Relaxed structures: amorphous Al79Hf21 oxide

A learned potential made each cell by melting and quenching, and DFT then relaxed it at 0 K.

A cell of the glass, with its volume free (Al30Hf8O61), relaxed in r2SCAN+rVV10:
99
Lattice="10.4835 0 0 0 10.4835 0 0 0 10.4835" pbc="T T T"
O 0.009 9.6 0.019
O 3.684 2.017 0.113
Al 7.372 1.182 0.485
O 0.961 1.714 0.528
Al 2.192 2.973 0.477
Al 3.636 0.293 0.6
Al 7.167 4.34 0.578
Hf 2.003 6.156 0.618
O 8.667 7.652 0.708
O 3.166 7.91 0.945
Hf 6.972 8.769 1.238
O 7.049 2.741 1.411
O 4.917 9.886 1.412
Al 0.89 9.269 1.522
O 0.639 7.545 1.567
O 0.489 5.077 1.735
O 3.333 5.17 1.703
O 8.07 5.316 1.694
O 2.31 10.401 1.724
Al 9.636 6.351 1.767
O 7.597 0.196 1.92
Al 1.209 1.335 2.332
O 2.265 2.939 2.253
Al 4.058 8.561 2.306
O 5.618 7.725 2.529
O 10.434 10.358 2.549
O 4.786 2.355 2.957
Al 0.943 3.983 3.005
O 10.474 2.521 3.149
Al 6.586 2.837 3.148
Al 8.776 10.27 3.149
O 5.986 4.581 3.175
O 8.103 8.658 3.164
Hf 3.914 4.269 3.321
Al 7.799 5.14 3.485
O 9.4 6.187 3.55
O 3.001 8.587 3.732
O 1.682 0.96 4.139
O 8.067 3.518 4.117
Al 5.627 6.976 4.143
O 4.083 6.133 4.285
O 1.998 4.403 4.369
Al 8.576 7.5 4.365
Al 4.787 1.611 4.535
O 9.019 0.672 4.622
Al 0.081 1.512 4.582
O 6.53 1.624 4.617
O 7.194 6.416 4.622
Al 2.57 10.059 4.595
O 4.187 0.085 5.098
O 5.231 8.194 5.357
O 4.129 2.94 5.477
Hf 3.257 7.517 5.697
O 9.339 8.258 5.67
Hf 8.112 2.225 5.77
Al 2.219 4.913 6.049
O 1.456 6.539 6.04
O 1.84 9.244 5.965
O 10.257 2.335 6.057
Al 5.128 9.607 6.487
O 3.737 5.692 6.75
Hf 10.361 7.417 7.033
Al 4.047 2.2 7.066
O 7.76 3.684 7.13
O 2.475 1.452 7.239
O 5.166 0.815 7.347
O 1.57 4.018 7.354
O 3.821 8.662 7.381
Al 0.846 2.318 7.485
O 9.715 5.563 7.519
O 6.541 9.277 7.528
O 7.993 1.266 7.614
Hf 2.117 9.939 7.89
Al 8.051 5.181 7.971
O 6.619 6.261 7.993
O 0.515 0.699 8.347
O 4.442 3.443 8.26
Al 6.652 0.39 8.404
O 0.883 8.458 8.414
Hf 4.755 5.469 8.464
O 8.783 7.867 8.524
Al 7.022 7.982 8.598
Al 8.481 2.683 8.719
O 10.213 3.131 8.66
Al 0.521 4.733 8.738
O 3.407 6.58 9.374
O 8.062 4.293 9.54
O 6.304 1.781 9.601
O 3.361 9.837 9.594
O 0.324 6.301 9.744
Al 5.012 2.889 9.84
Al 9.955 7.97 9.869
Al 4.05 8.172 9.872
Al 10.366 0.808 9.963
O 1.9 4.337 9.954
O 5.81 7.848 9.965
O 7.146 10.007 10.012
O 8.842 1.603 10.142
O 5.53 4.51 10.293

A cell of the glass, with its volume free (Al30Hf8O61), relaxed in r2SCAN+rVV10:
99
Lattice="10.2087 0 0 0 10.2087 0 0 0 10.2087" pbc="T T T"
O 6.06 9.286 0.005
O 0.48 4.309 0.109
O 4.076 7.559 0.203
O 7.536 4.801 0.361
O 1.75 6.388 0.388
O 9.584 2.067 0.657
O 3.368 9.806 0.725
Al 7.915 6.405 0.842
O 4.522 4.857 0.891
Al 8.22 3.252 1.007
Al 0.578 0.675 1.09
O 0.776 9.032 1.076
Hf 2.51 7.997 1.39
O 8.003 9.095 1.455
O 6.433 6.96 1.623
O 9.388 6.901 1.677
Hf 0.609 5.467 1.869
Al 6.296 8.773 1.874
O 1.873 1.613 1.95
Al 3.479 0.738 2.069
O 4.505 2.224 2.229
Al 4.014 3.918 2.19
O 9.113 4.408 2.23
Al 9.566 8.653 2.241
O 7.433 2.342 2.325
O 9.851 0.213 2.58
O 2.294 4.183 2.639
O 5.301 10.09 2.632
O 1.585 7.089 2.976
O 4.061 7.314 3.045
Al 8.751 1.386 3.135
Al 6.012 1.546 3.062
Al 5.765 6.354 3.169
Al 1.388 2.701 3.276
O 2.934 10.013 3.53
O 9.877 2.583 3.736
O 4.583 4.867 3.685
O 6.34 8.015 3.841
O 7.445 0.6 4.002
O 6.983 5.197 3.975
O 9.127 8.219 3.974
O 0.667 5.182 4.119
Hf 8.943 4.416 4.252
Hf 2.78 5.983 4.276
Hf 4.495 8.972 4.448
O 5.652 2.364 4.647
O 2.101 2.166 4.762
Al 5.88 4.127 4.942
Al 2.096 0.431 5.091
Al 0.159 8.054 5.192
Hf 7.6 8.841 5.291
O 0.62 9.737 5.326
O 7.762 3.175 5.574
O 4.054 7.193 5.641
O 5.872 9.908 5.605
Al 6.855 1.352 5.656
O 9.17 5.906 5.743
O 1.554 7.125 5.77
O 3.246 9.62 5.943
O 2.462 4.721 6.026
O 0.125 3.687 6.142
O 8.361 0.409 6.223
Al 0.719 5.429 6.172
O 5.234 4.994 6.367
Al 1.84 2.91 6.482
O 6.908 7.395 6.631
O 9.312 8.284 6.68
O 3.633 2.609 6.855
Al 2.852 8.166 6.886
O 1.468 1.179 6.971
Al 8.83 3.414 6.971
Al 5.318 6.746 7.121
Hf 10.002 10.182 7.261
O 6.465 1.575 7.445
Al 3.887 4.311 7.374
Hf 8.542 6.524 7.636
O 7.934 4.584 7.919
O 0.336 5.934 7.908
O 4.327 8.083 7.947
Al 4.811 1.92 7.956
O 1.648 9.022 7.976
O 9.303 2.148 8.101
O 1.562 3.495 8.288
Al 2.3 0.423 8.394
O 3.186 5.541 8.509
O 4.034 0.498 8.644
Al 7.745 1.443 8.686
O 5.01 3.521 8.657
O 5.821 5.966 8.753
O 8.521 10.076 8.873
Al 1.484 5.221 9.104
Al 6.563 4.267 9.151
Al 0.414 2.689 9.452
O 8.194 7.33 9.502
Al 4.45 9.088 9.521
O 1.163 1.028 9.574
O 7.176 2.588 9.821
Al 4.374 5.968 9.801
Al 7.751 8.97 9.921

A cell of the glass, with its volume free (Al30Hf8O61), relaxed in r2SCAN+rVV10:
99
Lattice="10.4118 0 0 0 10.4118 0 0 0 10.4118" pbc="T T T"
O 0.871 4.714 0.347
Al 6.957 7.249 0.303
O 8.641 0.306 0.439
Al 4.039 0.725 0.361
Al 7.134 1.238 0.387
O 0.374 9.257 0.404
O 8.473 7.883 1.024
O 2.793 10.165 1.062
O 8.988 3.505 1.167
Al 7.786 4.69 1.376
O 5.607 7.222 1.35
Hf 0.186 0.588 1.512
O 4.293 2.054 1.472
Al 4.546 5.85 1.558
Hf 2.057 8.292 1.588
Al 1.201 5.461 1.819
O 2.807 6.213 1.751
O 6.895 1.881 1.983
O 6.073 4.543 2.045
O 0.456 7.043 2.088
O 1.303 2.096 2.5
Al 5.479 2.917 2.465
Al 9.2 7.324 2.469
Al 3.005 2.232 2.68
O 8.151 5.888 2.682
O 9.394 1.11 3.029
O 3.67 3.815 3.014
O 1.13 9.672 3.057
O 3.317 8.386 3.192
O 0.491 4.796 3.411
O 4.73 6.111 3.511
Al 7.719 1.589 3.578
Al 6.57 5.963 3.563
O 9.261 8.431 3.789
O 3.605 1.13 3.875
Hf 10.359 2.839 3.899
Al 2.882 9.93 4.022
O 5.933 2.421 4.11
O 6.479 7.688 4.072
Al 4.691 7.919 4.228
Al 3.739 4.94 4.339
O 6.983 0.189 4.417
O 8.514 2.892 4.53
Al 0.347 9.025 4.726
Al 5.254 0.769 4.818
O 4.522 9.58 4.913
O 6.795 4.906 4.99
Al 0.593 5.645 4.986
Hf 7.77 8.838 5.174
O 2.308 5.303 5.342
O 0.97 7.349 5.273
O 1.807 9.915 5.421
O 0.96 2.989 5.592
O 4.412 4.03 5.649
Al 6.01 3.256 5.703
O 4.143 7.157 5.829
O 9.526 9.708 5.91
O 8.394 7.061 5.961
O 10.008 4.899 6.289
O 5.467 1.608 6.403
Al 2.425 7.053 6.448
Hf 8.012 5.317 6.514
O 6.418 8.615 6.739
O 2.788 1.706 6.9
Hf 2.771 3.836 6.887
Al 2.505 10.191 7.033
Al 10.339 3.284 7.146
Al 5.378 7.222 7.099
O 7.083 3.446 7.162
O 9.53 1.72 7.265
O 2.09 8.424 7.521
Al 9.471 10.377 7.533
O 6.318 5.825 7.646
Al 4.295 1.631 7.796
O 2.798 5.816 7.777
O 4.192 10.226 7.826
O 7.683 0.428 8.145
O 4.43 3.438 8.113
Al 8.022 2.28 8.167
O 1.228 0.165 8.315
O 1.317 3.329 8.26
Hf 6.014 9.594 8.475
O 9.203 3.695 8.648
O 9.757 8.944 8.597
O 4.756 7.733 8.656
Al 1.674 1.746 9.005
Al 1.129 8.857 9.037
Hf 5.926 4.395 9.052
Al 3.438 6.655 9.237
O 3.358 1.595 9.439
O 7.283 8.446 9.487
O 6.899 2.615 9.631
O 2.229 7.72 9.994
O 4.442 5.385 10.138
Al 10.138 3.559 10.23
Al 8.928 9.067 10.184
O 5.691 0.26 10.281
O 0.495 1.892 10.329
O 7.278 5.52 10.293
